Relaxed structures from a DFT study of interstitial Cl in amorphous In-Ga-Zn oxide (In:Ga:Zn = 1:1:4)

They can include metastable forms and reference structures, such as a clean host or a free molecule. Learned potentials proposed many of the starting structures, and made any amorphous part.

A periodic cell (ClGa12In12O84Zn48, charge -1), relaxed in r2SCAN:
157
Lattice="12.4607 0 0 0 12.4607 0 0 0 12.4607" pbc="T T T"
Zn 5.871 12.16 0.008
Zn 2.334 0.514 0.101
O 7.592 7.867 0.074
O 2.506 10.062 0.135
Zn 9.443 10.453 0.082
Zn 1.235 5.66 0.34
O 7.88 11.636 0.271
Zn 7.633 5.862 0.385
Zn 6.968 2.783 0.525
In 2.411 8.086 0.469
O 11.473 1.535 0.556
O 3.257 4.97 0.625
O 4.148 0.15 0.76
Ga 4.551 6.208 0.999
O 0.572 7.476 1.142
In 0.196 3.054 1.234
O 5.283 2.96 1.431
O 5.527 9.987 1.438
Zn 3.763 10.848 1.445
Ga 11.826 12.431 1.396
O 8.522 1.912 1.493
O 10.628 3.975 1.636
O 10.129 9.269 1.562
O 1.183 12.085 1.565
Ga 10.553 5.853 1.696
O 6.117 5.791 1.756
Zn 8.459 8.323 1.766
O 8.837 6.384 1.947
Zn 8.103 0.147 2.07
O 3.557 7.334 2.177
Zn 4.704 1.253 2.269
O 1.03 4.684 2.284
Zn 2.859 3.974 2.363
Zn 5.114 8.512 2.694
O 3.063 2.086 2.858
O 6.217 0.27 3.071
In 9.343 3.019 3.075
Zn 0.498 7.722 3.09
O 11.274 12.044 3.072
Zn 5.775 3.945 3.179
Zn 7.369 6.211 3.192
O 7.13 8.623 3.168
O 3.119 10.501 3.195
Zn 6.702 10.653 3.229
Ga 1.359 11.056 3.152
O 0.226 9.643 3.331
O 11.315 6.465 3.376
O 8.608 11.24 3.434
O 0.177 2.409 3.455
O 7.674 4.192 3.537
In 10.578 10.101 3.459
O 4.024 4.787 3.643
Ga 1.816 1.732 4.104
In 12.383 4.68 4.126
Ga 3.467 6.505 4.106
O 1.646 6.784 4.343
Zn 11.541 0.971 4.358
O 4.879 7.623 4.406
O 9.574 1.474 4.549
O 1.433 12.404 4.513
O 10.409 4.057 4.685
Zn 5.878 1.188 4.807
Zn 3.972 10.991 4.822
O 8.109 6.7 4.915
Zn 10.114 7.064 4.958
O 5.871 10.307 5.024
O 5.634 3.06 5.129
Zn 8.634 12.298 5.09
Zn 8.549 4.832 5.23
O 10.557 8.948 5.237
In 6.612 8.29 5.296
Zn 3.821 3.783 5.508
O 2.244 2.658 5.622
O 4.398 0.255 5.767
O 3.457 5.72 6.05
O 11.941 1.327 6.225
O 0.452 4.864 6.179
O 2.685 10.482 6.209
O 7.16 0.563 6.285
Zn 1.607 6.434 6.303
Ga 1.442 11.854 6.322
In 10.138 2.57 6.363
Zn 5.89 11.566 6.541
O 8.46 3.717 6.734
Zn 12.182 9.114 6.736
O 12.363 10.993 6.655
O 9.369 11.428 6.7
O 10.056 6.349 6.834
Zn 9.397 9.524 6.813
In 6.484 3.377 7.129
O 7.757 8.476 7.051
In 0.849 2.74 7.196
O 6.37 5.522 7.173
Ga 4.693 6.195 7.325
O 4.934 8.006 7.262
Zn 3.825 1.167 7.416
Zn 11.523 5.279 7.534
Zn 8.085 6.419 7.479
O 1.305 8.015 7.453
Zn 11.06 12.195 7.504
O 4.363 3.129 7.58
In 3.293 9.216 7.636
O 1.885 0.627 7.673
Zn 8.27 0.186 7.913
O 11.399 3.417 7.927
O 5.216 10.54 8.043
O 9.813 1.322 8.105
O 10.776 8.961 8.15
Zn 6.353 8.88 8.347
Zn 10.286 7.214 8.718
O 3.696 5.789 8.855
O 4.965 0.743 9.036
O 1.778 3.46 8.959
Ga 3.523 3.942 9.035
O 7.02 3.071 9.17
Zn 0.906 0.192 9.328
O 11.943 6.296 9.29
Ga 10.59 2.436 9.423
O 8.666 6.415 9.428
O 11.601 11.699 9.41
Ga 5.745 11.577 9.468
O 7.535 11.907 9.496
In 1.037 7.695 9.629
O 2.971 8.888 9.652
Zn 11.038 9.931 9.833
O 12.277 1.738 10.024
Ga 5.719 2.125 10.04
Zn 8.164 4.446 10.142
O 6.798 8.885 10.122
O 10.073 3.941 10.361
Zn 3.856 6.875 10.448
O 4.24 3.124 10.539
Zn 1.102 3.021 10.741
Zn 8.389 7.916 10.682
Cl 5.981 5.639 10.85
Zn 3.181 10.499 10.759
O 9.658 1.448 10.947
Zn 11.293 5.318 10.921
O 0.081 9.044 10.938
O 1.856 11.959 10.881
Zn 8.145 0.364 11.083
Zn 11.246 0.358 11.088
O 9.827 9.17 11.143
O 5.083 10.917 11.077
O 2.021 6.758 11.234
O 6.463 1.388 11.584
O 0.211 4.308 11.9
Zn 0.692 10.644 11.875
In 5.987 9.095 11.993
O 8.105 4.111 12.179
O 4.425 7.66 12.181
Zn 9.725 2.891 12.367
Zn 3.855 3.207 12.426
O 10.761 6.44 12.425
Zn 11.326 8.275 12.42
O 11.349 11.336 12.424
O 2.005 2.39 12.458

A periodic cell (ClGa12In12O84Zn48, charge -1), relaxed in HSE06:
157
Lattice="12.4607 0 0 0 12.4607 0 0 0 12.4607" pbc="T T T"
O 2 2.39 0.009
Zn 2.333 0.513 0.114
O 7.581 7.871 0.062
O 2.508 10.049 0.138
Zn 9.446 10.47 0.079
O 7.884 11.658 0.269
Zn 1.212 5.675 0.351
Zn 7.631 5.862 0.386
Zn 6.967 2.788 0.52
In 2.437 8.082 0.472
O 11.471 1.552 0.574
O 3.25 4.973 0.635
O 4.148 0.134 0.765
Ga 4.554 6.195 1.002
In 0.196 3.062 1.234
O 0.618 7.474 1.156
O 5.283 2.965 1.43
O 5.53 9.961 1.416
Ga 11.822 12.441 1.394
O 8.522 1.928 1.505
Zn 3.773 10.826 1.45
O 10.129 9.281 1.556
O 1.17 12.082 1.56
O 10.635 3.978 1.673
Ga 10.565 5.851 1.712
Zn 8.465 8.319 1.743
O 6.124 5.807 1.756
O 8.85 6.388 1.935
Zn 8.091 0.159 2.068
O 3.593 7.342 2.171
Zn 4.694 1.255 2.257
O 1.016 4.67 2.308
Zn 2.85 3.982 2.376
Zn 5.187 8.464 2.672
O 3.063 2.093 2.877
O 6.213 0.28 3.074
In 9.333 3.021 3.086
Zn 0.522 7.726 3.098
Ga 1.345 11.064 3.149
O 11.274 12.043 3.065
Zn 5.766 3.937 3.191
Zn 7.396 6.188 3.188
O 7.171 8.652 3.166
O 3.101 10.525 3.193
Zn 6.709 10.669 3.238
O 0.215 9.652 3.321
O 11.333 6.451 3.388
In 10.58 10.106 3.445
O 8.618 11.252 3.43
O 0.177 2.405 3.46
O 7.67 4.187 3.541
O 4.023 4.791 3.643
Ga 1.812 1.732 4.111
In 12.345 4.637 4.12
Ga 3.504 6.515 4.11
Zn 11.537 0.971 4.356
O 1.717 6.878 4.355
O 4.975 7.552 4.386
O 9.578 1.48 4.55
O 1.422 12.408 4.515
O 10.393 4.045 4.693
Zn 5.88 1.181 4.832
Zn 3.958 10.976 4.825
O 8.132 6.696 4.908
Zn 10.127 7.071 4.966
O 5.856 10.284 5.009
O 5.631 3.058 5.141
Zn 8.646 12.296 5.092
Zn 8.543 4.827 5.24
O 10.546 8.961 5.218
In 6.66 8.297 5.264
Zn 3.815 3.781 5.508
O 2.23 2.66 5.627
O 4.395 0.242 5.771
O 0.445 4.883 6.14
O 3.468 5.714 6.052
O 11.933 1.33 6.229
O 2.681 10.484 6.225
O 7.16 0.519 6.275
Zn 1.617 6.441 6.274
Ga 1.443 11.855 6.321
In 10.131 2.566 6.367
Zn 5.877 11.539 6.526
O 8.441 3.686 6.719
O 12.372 10.995 6.662
O 9.379 11.432 6.706
O 10.057 6.343 6.84
Zn 12.189 9.122 6.755
Zn 9.405 9.527 6.806
O 7.744 8.489 7.035
In 6.47 3.409 7.136
In 0.843 2.727 7.192
O 6.371 5.539 7.178
Ga 4.69 6.2 7.326
O 4.886 8.007 7.284
Zn 3.826 1.152 7.422
Zn 11.54 5.277 7.526
Zn 8.083 6.445 7.491
O 1.296 8.005 7.463
Zn 11.063 12.199 7.502
O 4.367 3.116 7.582
In 3.26 9.211 7.643
O 1.878 0.623 7.672
Zn 8.275 0.188 7.906
O 11.408 3.414 7.907
O 5.209 10.545 8.047
O 9.809 1.337 8.107
O 10.77 8.962 8.149
Zn 6.325 8.885 8.326
Zn 10.301 7.204 8.713
O 1.775 3.446 8.947
O 3.713 5.763 8.857
O 4.959 0.738 9.045
Ga 3.516 3.925 9.021
O 6.996 3.082 9.166
Zn 0.907 0.19 9.335
O 11.955 6.303 9.293
Ga 10.595 2.442 9.417
O 8.666 6.434 9.429
O 11.601 11.704 9.408
Ga 5.746 11.577 9.465
O 7.529 11.918 9.491
In 1.034 7.71 9.643
O 2.911 8.932 9.641
Zn 11.034 9.934 9.83
O 12.274 1.742 10.021
Ga 5.707 2.127 10.034
Zn 8.168 4.437 10.144
O 6.758 8.868 10.109
O 10.077 3.95 10.333
O 4.226 3.119 10.532
Zn 3.847 6.805 10.47
Zn 1.099 3.019 10.743
Zn 8.367 7.939 10.668
Zn 3.179 10.51 10.767
O 9.659 1.456 10.947
Zn 11.296 5.313 10.924
Cl 5.972 5.601 10.884
O 0.065 9.045 10.944
O 1.846 11.963 10.895
Zn 8.135 0.383 11.075
Zn 11.242 0.364 11.077
O 9.811 9.184 11.137
O 5.087 10.913 11.07
O 2.017 6.771 11.235
O 6.452 1.396 11.578
O 0.216 4.306 11.909
Zn 0.694 10.64 11.884
In 5.969 9.077 11.977
O 8.121 4.109 12.18
O 4.427 7.638 12.172
Zn 9.721 2.869 12.389
Zn 3.846 3.217 12.421
O 10.81 6.435 12.45
Zn 11.304 8.283 12.411
O 11.348 11.356 12.419
Zn 5.866 12.158 12.453
